Relaxed structures from a DFT study of interstitial Si at the 30° Shockley partial in Si (Fd-3m)

They can include metastable forms and reference structures, such as a clean host or a free molecule. Learned potentials proposed many of the starting structures, and made any amorphous part.

The defect in the dipole's cell (Si577, charge -1, net moment 0.4 μB), relaxed in r2SCAN:
577
Lattice="20.5541 -18.8822 0.9265 19.5229 18.8822 -0.7957 0 0 15.3992" pbc="T T T"
Si 11.999 9.018 -0.302
Si 27.565 9.827 -0.272
Si 16.497 5.885 -0.15
Si 25.375 6.681 -0.194
Si 25.358 9.028 -0.192
Si 14.239 9.8 -0.185
Si 16.546 3.529 -0.091
Si 23.166 5.888 -0.14
Si 18.721 6.667 -0.128
Si 18.706 9.023 -0.133
Si 20.928 9.808 -0.135
Si 14.274 12.165 -0.148
Si 20.941 12.165 -0.097
Si 16.514 12.95 -0.092
Si 23.159 12.952 -0.129
Si 23.197 15.308 -0.057
Si 16.597 15.308 0.005
Si 18.828 16.107 0.008
Si 12.378 -0.413 0.142
Si 14.55 0.386 0.067
Si 25.723 -2.736 0.246
Si 12.424 -2.78 0.268
Si 28.094 -6.673 0.419
Si 10.289 -6.034 0.436
Si 10.285 -3.725 0.439
Si 8.048 -6.724 0.555
Si 30.379 -6.01 0.597
Si 5.88 -2.772 0.676
Si 30.656 -3.707 0.762
Si 5.952 -0.392 0.854
Si 3.788 0.41 0.948
Si 32.807 -2.796 1.052
Si 39.551 -0.405 1.078
Si 37.358 0.397 1.134
Si 4.064 2.764 1.168
Si 6.332 3.527 1.249
Si 32.848 -0.414 1.318
Si 6.378 5.891 1.325
Si 33.115 3.606 1.43
Si 33.131 5.945 1.474
Si 8.627 6.641 1.525
Si 30.91 2.857 1.62
Si 28.698 6.715 1.589
Si 28.687 9.054 1.622
Si 10.902 9.776 1.629
Si 9.185 -0.624 1.72
Si 10.947 2.692 1.681
Si 26.543 3.542 1.743
Si 13.135 5.873 1.688
Si 26.501 5.897 1.711
Si 24.249 9.806 1.743
Si 28.863 -0.406 1.838
Si 24.342 2.747 1.823
Si 13.172 3.512 1.762
Si 19.836 5.882 1.804
Si 15.366 6.662 1.763
Si 22.053 6.668 1.788
Si 15.361 9.023 1.754
Si 22.034 9.02 1.785
Si 17.591 9.807 1.793
Si 17.615 12.165 1.835
Si 24.252 12.154 1.777
Si 19.842 12.954 1.841
Si 24.468 0.392 1.903
Si 17.673 2.742 1.855
Si 19.889 3.528 1.853
Si 19.904 15.311 1.927
Si 22.123 16.11 1.896
Si 15.593 -0.403 2.039
Si 22.263 -0.399 1.954
Si 11.245 0.367 2.039
Si 17.797 0.39 1.995
Si 17.961 -16.115 2.099
Si 20.188 -15.32 2.083
Si 20.167 -3.537 2.109
Si 15.723 -2.755 2.127
Si 22.379 -2.751 2.109
Si 20.239 -12.963 2.154
Si 15.82 -12.159 2.204
Si 22.47 -12.179 2.172
Si 15.821 -9.811 2.23
Si 22.488 -9.82 2.199
Si 18.037 -9.028 2.195
Si 24.722 -9.041 2.247
Si 18.015 -6.676 2.181
Si 24.71 -6.679 2.22
Si 13.571 -5.907 2.244
Si 20.231 -5.891 2.17
Si 13.527 -3.555 2.194
Si 26.932 -3.534 2.177
Si 30.907 0.594 2.238
Si 11.386 -9.065 2.344
Si 26.944 -5.893 2.304
Si 9.17 -2.884 2.33
Si 29.175 -2.728 2.272
Si 29.207 -9.862 2.414
Si 11.375 -6.727 2.371
Si 31.5 -6.75 2.547
Si 6.941 -5.953 2.499
Si 6.962 -3.615 2.551
Si 33.74 -5.941 2.718
Si 7.256 0.364 2.703
Si 33.918 -3.588 2.913
Si 36.126 -2.78 2.905
Si 2.718 -0.403 2.867
Si 0.527 0.4 2.923
Si 36.306 -0.414 3.067
Si 34.14 0.387 3.149
Si 7.477 2.704 3.157
Si 34.203 2.767 3.309
Si 32.025 6.715 3.416
Si 9.748 3.429 3.541
Si 29.791 3.706 3.507
Si 9.753 5.818 3.486
Si 29.786 6.018 3.522
Si 11.995 6.622 3.6
Si 25.387 6.678 3.644
Si 12.01 8.991 3.575
Si 27.579 9.813 3.573
Si 27.706 0.377 3.745
Si 14.312 2.733 3.727
Si 27.653 2.754 3.659
Si 23.226 3.531 3.747
Si 16.49 5.88 3.702
Si 23.176 5.885 3.705
Si 18.715 6.666 3.723
Si 18.704 9.023 3.719
Si 25.365 9.028 3.652
Si 14.244 9.791 3.681
Si 20.927 9.81 3.715
Si 14.276 12.155 3.726
Si 23.166 12.959 3.719
Si 21.018 2.744 3.782
Si 16.537 3.524 3.76
Si 20.946 12.167 3.754
Si 16.514 12.945 3.773
Si 23.219 15.314 3.794
Si 18.949 -0.397 3.908
Si 25.527 -0.401 3.866
Si 14.435 0.384 3.946
Si 21.152 0.391 3.877
Si 16.616 15.302 3.896
Si 18.834 16.105 3.885
Si 21.275 -16.114 4.002
Si 16.886 -15.312 4.049
Si 23.518 -15.321 4.027
Si 23.533 -3.541 4.042
Si 19.049 -2.751 4.021
Si 12.224 -0.431 4.048
Si 16.918 -12.956 4.112
Si 23.577 -12.962 4.1
Si 19.138 -12.171 4.088
Si 19.147 -9.815 4.116
Si 21.371 -9.033 4.121
Si 21.352 -6.676 4.102
Si 16.903 -5.894 4.106
Si 23.578 -5.897 4.128
Si 16.843 -3.542 4.051
Si 12.414 -2.776 4.123
Si 25.761 -2.748 4.066
Si 25.82 -12.187 4.166
Si 12.507 -9.835 4.24
Si 25.847 -9.82 4.187
Si 14.712 -9.031 4.164
Si 14.693 -6.682 4.156
Si 28.088 -9.041 4.306
Si 28.1 -6.661 4.256
Si 10.245 -5.914 4.292
Si 10.225 -3.553 4.302
Si 30.368 -3.454 4.285
Si 8.045 -6.723 4.404
Si 30.343 -5.848 4.372
Si 5.921 -2.79 4.521
Si 6.132 -0.428 4.643
Si 32.658 -2.743 4.721
Si 30.936 0.604 4.692
Si 3.925 0.393 4.754
Si 32.991 -0.402 5.037
Si 39.504 -0.405 4.975
Si 37.314 0.401 5.044
Si 4.083 2.757 5.009
Si 6.347 3.52 5.083
Si 33.131 3.614 5.248
Si 6.386 5.889 5.166
Si 30.929 2.861 5.343
Si 33.138 5.951 5.318
Si 8.632 6.646 5.37
Si 10.878 9.839 5.45
Si 10.92 2.676 5.549
Si 28.692 6.726 5.48
Si 28.685 9.062 5.492
Si 28.973 -0.361 5.626
Si 13.158 3.491 5.623
Si 26.536 3.546 5.582
Si 13.129 5.854 5.552
Si 19.838 5.883 5.649
Si 26.495 5.902 5.56
Si 15.362 6.65 5.619
Si 22.053 6.668 5.629
Si 15.362 9.011 5.612
Si 22.034 9.02 5.631
Si 17.592 9.8 5.649
Si 24.246 9.81 5.583
Si 24.249 12.155 5.627
Si 17.675 2.744 5.699
Si 24.338 2.747 5.676
Si 19.889 3.53 5.695
Si 17.618 12.159 5.691
Si 19.846 12.952 5.694
Si 22.138 16.11 5.748
Si 15.624 -0.404 5.841
Si 22.243 -0.4 5.827
Si 17.817 0.392 5.811
Si 24.441 0.393 5.789
Si 19.917 15.308 5.787
Si 20.185 -15.316 5.943
Si 22.391 -2.752 5.946
Si 17.958 -16.112 5.962
Si 20.238 -12.959 6.008
Si 15.825 -12.155 6.05
Si 22.468 -12.172 6.025
Si 22.489 -9.813 6.05
Si 18.04 -9.026 6.045
Si 18.015 -6.674 6.033
Si 20.231 -5.891 6.02
Si 13.529 -3.558 6.04
Si 20.174 -3.537 5.952
Si 26.921 -3.508 6.037
Si 15.723 -2.757 5.965
Si 11.09 0.346 5.991
Si 15.824 -9.807 6.08
Si 24.723 -9.032 6.098
Si 24.717 -6.668 6.069
Si 13.576 -5.909 6.085
Si 26.952 -5.875 6.145
Si 29.159 -2.686 6.109
Si 11.386 -9.066 6.168
Si 11.379 -6.73 6.17
Si 29.203 -9.853 6.26
Si 31.448 -6.657 6.347
Si 9.146 -2.872 6.309
Si 6.937 -5.956 6.353
Si 6.947 -3.62 6.431
Si 33.695 -5.901 6.554
Si 33.736 -3.532 6.678
Si 36.002 -2.766 6.719
Si 2.782 -0.403 6.67
Si 0.59 0.4 6.739
Si 7.092 0.395 6.657
Si 36.157 -0.399 6.948
Si 9.142 -0.62 6.966
Si 33.948 0.421 7.047
Si 7.449 2.725 7.027
Si 34.156 2.785 7.163
Si 29.841 3.561 7.337
Si 9.745 5.83 7.337
Si 32.027 6.722 7.262
Si 9.733 3.442 7.397
Si 29.825 5.918 7.361
Si 11.983 6.65 7.441
Si 11.989 9.032 7.404
Si 27.565 9.83 7.422
Si 27.647 2.785 7.503
Si 25.366 6.697 7.478
Si 25.355 9.039 7.493
Si 14.231 9.809 7.518
Si 27.83 0.438 7.554
Si 14.33 2.728 7.576
Si 21.004 2.745 7.628
Si 16.548 3.527 7.61
Si 23.21 3.537 7.59
Si 16.5 5.881 7.554
Si 23.164 5.889 7.552
Si 18.723 6.665 7.573
Si 18.71 9.02 7.571
Si 20.932 9.806 7.566
Si 14.252 12.178 7.556
Si 20.945 12.162 7.607
Si 16.495 12.955 7.611
Si 23.162 12.951 7.572
Si 25.622 -0.387 7.691
Si 21.1 0.391 7.725
Si 16.541 15.315 7.712
Si 23.208 15.306 7.651
Si 18.793 16.107 7.713
Si 21.29 -16.113 7.848
Si 12.379 -0.414 7.842
Si 18.901 -0.398 7.762
Si 14.551 0.383 7.767
Si 16.86 -15.317 7.903
Si 23.531 -15.322 7.869
Si 23.583 -12.962 7.944
Si 19.131 -12.173 7.94
Si 16.831 -3.54 7.896
Si 23.522 -3.532 7.89
Si 19.034 -2.751 7.859
Si 25.748 -2.737 7.917
Si 16.908 -12.959 7.964
Si 25.825 -12.191 8.011
Si 19.147 -9.816 7.966
Si 25.847 -9.821 8.035
Si 14.707 -9.032 8.014
Si 21.371 -9.031 7.971
Si 14.683 -6.683 8.008
Si 21.355 -6.674 7.951
Si 16.893 -5.892 7.956
Si 23.581 -5.89 7.976
Si 12.424 -2.78 7.968
Si 12.493 -9.815 8.089
Si 28.087 -6.653 8.105
Si 10.29 -6.033 8.134
Si 10.287 -3.725 8.139
Si 30.325 -3.426 8.118
Si 28.085 -9.035 8.155
Si 30.32 -5.822 8.226
Si 8.05 -6.722 8.252
Si 5.888 -2.772 8.38
Si 32.589 -2.715 8.601
Si 5.955 -0.391 8.556
Si 3.792 0.411 8.651
Si 39.548 -0.407 8.782
Si 37.354 0.394 8.84
Si 4.066 2.766 8.87
Si 6.334 3.531 8.95
Si 32.826 -0.367 8.984
Si 6.377 5.896 9.025
Si 33.112 3.62 9.123
Si 33.132 5.957 9.17
Si 8.626 6.649 9.224
Si 30.897 2.905 9.308
Si 28.693 6.731 9.283
Si 28.687 9.066 9.319
Si 10.869 9.85 9.3
Si 9.188 -0.625 9.422
Si 10.949 2.692 9.381
Si 26.504 3.613 9.398
Si 13.136 5.874 9.385
Si 26.482 5.948 9.388
Si 24.252 9.803 9.44
Si 24.328 2.76 9.512
Si 13.173 3.512 9.461
Si 19.839 5.88 9.503
Si 15.366 6.665 9.462
Si 22.055 6.666 9.485
Si 15.358 9.027 9.45
Si 22.038 9.018 9.485
Si 17.59 9.809 9.491
Si 17.608 12.168 9.531
Si 24.257 12.151 9.476
Si 19.838 12.954 9.539
Si 22.239 -0.393 9.639
Si 28.809 -0.315 9.566
Si 24.437 0.403 9.584
Si 17.675 2.741 9.554
Si 19.89 3.526 9.551
Si 19.893 15.312 9.619
Si 22.117 16.109 9.593
Si 15.595 -0.404 9.738
Si 11.248 0.367 9.74
Si 17.798 0.389 9.692
Si 17.96 -16.117 9.802
Si 20.187 -15.319 9.785
Si 20.15 -3.537 9.791
Si 15.726 -2.756 9.825
Si 22.353 -2.746 9.774
Si 20.239 -12.962 9.854
Si 15.822 -12.153 9.903
Si 22.469 -12.177 9.872
Si 15.822 -9.806 9.929
Si 22.487 -9.817 9.899
Si 18.038 -9.026 9.893
Si 24.72 -9.036 9.947
Si 18.015 -6.674 9.879
Si 24.706 -6.673 9.92
Si 13.573 -5.905 9.943
Si 20.23 -5.89 9.866
Si 13.529 -3.553 9.893
Si 26.875 -3.513 9.892
Si 29.089 -2.648 9.924
Si 30.886 0.65 9.901
Si 11.388 -9.06 10.043
Si 26.936 -5.877 9.997
Si 9.176 -2.884 10.032
Si 29.198 -9.851 10.108
Si 11.377 -6.723 10.07
Si 31.435 -6.644 10.2
Si 6.945 -5.955 10.2
Si 6.969 -3.617 10.253
Si 33.686 -5.902 10.401
Si 7.259 0.365 10.404
Si 33.681 -3.542 10.553
Si 35.974 -2.775 10.574
Si 2.717 -0.404 10.567
Si 0.526 0.399 10.623
Si 36.274 -0.419 10.759
Si 34.113 0.392 10.841
Si 7.479 2.706 10.857
Si 34.191 2.771 11
Si 32.027 6.724 11.116
Si 9.749 3.433 11.239
Si 29.779 3.742 11.2
Si 9.754 5.823 11.18
Si 29.783 6.045 11.22
Si 11.996 9.021 11.241
Si 27.597 2.894 11.316
Si 11.99 6.643 11.282
Si 25.384 6.686 11.347
Si 27.581 9.813 11.277
Si 27.58 0.572 11.355
Si 14.315 2.732 11.426
Si 23.223 3.536 11.447
Si 16.492 5.88 11.4
Si 23.176 5.889 11.406
Si 18.718 6.665 11.422
Si 18.706 9.022 11.415
Si 25.365 9.033 11.355
Si 14.233 9.81 11.365
Si 20.929 9.808 11.414
Si 14.256 12.179 11.4
Si 20.947 12.165 11.449
Si 23.169 12.953 11.418
Si 21.017 2.745 11.483
Si 16.54 3.523 11.46
Si 16.498 12.954 11.46
Si 16.556 15.314 11.547
Si 23.22 15.31 11.487
Si 18.947 -0.396 11.608
Si 25.475 -0.374 11.551
Si 14.44 0.383 11.647
Si 21.148 0.393 11.576
Si 18.794 16.108 11.557
Si 21.273 -16.115 11.703
Si 16.876 -15.312 11.746
Si 23.516 -15.321 11.727
Si 23.454 -3.538 11.716
Si 19.051 -2.749 11.718
Si 25.647 -2.733 11.735
Si 12.227 -0.43 11.749
Si 16.915 -12.957 11.811
Si 23.575 -12.963 11.8
Si 19.135 -12.172 11.787
Si 19.144 -9.816 11.815
Si 21.367 -9.034 11.82
Si 21.347 -6.678 11.802
Si 16.905 -5.892 11.806
Si 23.569 -5.893 11.826
Si 16.846 -3.541 11.75
Si 12.419 -2.775 11.825
Si 25.817 -12.189 11.867
Si 12.51 -9.829 11.941
Si 25.841 -9.821 11.887
Si 14.715 -9.026 11.864
Si 14.695 -6.679 11.857
Si 30.261 -3.444 11.895
Si 28.081 -9.042 12.005
Si 28.079 -6.664 11.951
Si 10.247 -5.914 11.993
Si 10.229 -3.553 12.004
Si 8.048 -6.724 12.107
Si 30.303 -5.832 12.094
Si 5.922 -2.791 12.218
Si 6.133 -0.429 12.341
Si 30.905 0.628 12.329
Si 3.925 0.393 12.452
Si 32.564 -2.687 12.555
Si 32.947 -0.371 12.742
Si 39.491 -0.406 12.667
Si 37.296 0.396 12.734
Si 4.084 2.757 12.708
Si 6.347 3.519 12.782
Si 33.119 3.606 12.947
Si 6.387 5.888 12.865
Si 30.909 2.867 13.029
Si 33.134 5.946 13.018
Si 28.822 -0.184 13.146
Si 8.633 6.646 13.067
Si 10.885 9.83 13.137
Si 10.921 2.678 13.246
Si 13.127 5.863 13.237
Si 28.693 6.726 13.19
Si 28.687 9.062 13.198
Si 13.157 3.497 13.315
Si 26.525 3.57 13.299
Si 26.49 5.917 13.273
Si 15.36 6.656 13.311
Si 22.056 6.667 13.333
Si 15.357 9.019 13.296
Si 22.035 9.019 13.333
Si 17.59 9.804 13.339
Si 24.249 9.803 13.292
Si 24.25 12.15 13.33
Si 28.71 -2.469 13.35
Si 17.678 2.744 13.4
Si 24.332 2.757 13.381
Si 19.893 3.529 13.399
Si 19.84 5.882 13.35
Si 17.615 12.163 13.375
Si 19.844 12.953 13.384
Si 22.129 16.109 13.432
Si 15.628 -0.403 13.544
Si 22.234 -0.397 13.531
Si 17.822 0.392 13.515
Si 24.426 0.403 13.494
Si 19.903 15.31 13.458
Si 20.177 -15.32 13.64
Si 17.947 -16.117 13.658
Si 20.233 -12.963 13.707
Si 15.822 -12.157 13.749
Si 22.463 -12.177 13.725
Si 18.038 -9.027 13.746
Si 18.013 -6.675 13.734
Si 20.23 -5.891 13.721
Si 13.535 -3.557 13.743
Si 26.714 -3.554 13.702
Si 20.165 -3.537 13.658
Si 15.731 -2.756 13.669
Si 22.376 -2.75 13.654
Si 11.091 0.347 13.689
Si 15.822 -9.808 13.78
Si 22.482 -9.818 13.75
Si 24.716 -9.04 13.8
Si 24.704 -6.677 13.772
Si 13.578 -5.909 13.786
Si 11.388 -9.066 13.87
Si 11.38 -6.73 13.873
Si 26.944 -5.902 13.85
Si 29.206 -9.854 13.955
Si 31.464 -6.672 14.04
Si 9.145 -2.872 14.009
Si 6.937 -5.958 14.054
Si 6.946 -3.621 14.129
Si 33.711 -5.904 14.255
Si 33.797 -3.543 14.417
Si 36.04 -2.767 14.424
Si 30.737 -2.303 14.352
Si 2.778 -0.404 14.363
Si 0.585 0.399 14.431
Si 7.091 0.394 14.356
Si 36.148 -0.398 14.645
Si 9.142 -0.62 14.664
Si 7.449 2.723 14.726
Si 33.928 0.405 14.762
Si 34.146 2.772 14.865
Si 29.846 3.536 15.048
Si 9.747 5.828 15.035
Si 32.027 6.714 14.965
Si 9.733 3.441 15.095
Si 29.828 5.9 15.067
Si 11.987 6.641 15.134
Si 27.838 0.414 15.238
Si 27.65 2.763 15.207
Si 14.327 2.732 15.272
Si 21.01 2.743 15.336
Si 23.217 3.535 15.303
Si 25.622 -0.387 15.388
Si 21.11 0.389 15.44
Si 21.287 -16.115 15.544
Si 18.907 -0.399 15.47
Si 16.851 -15.323 15.601
Si 23.528 -15.324 15.567
Si 23.581 -12.966 15.643
Si 19.128 -12.177 15.639
Si 16.837 -3.54 15.603
Si 23.505 -3.534 15.605
Si 19.042 -2.751 15.573
Si 16.904 -12.964 15.663
Si 25.824 -12.198 15.71
Si 19.144 -9.82 15.666
Si 25.846 -9.83 15.734
Si 14.707 -9.035 15.715
Si 21.368 -9.035 15.672
Si 14.683 -6.685 15.709
Si 21.352 -6.677 15.652
Si 16.893 -5.893 15.658
Si 23.577 -5.892 15.681
Si 12.492 -9.821 15.791
Si 28.087 -9.051 15.855
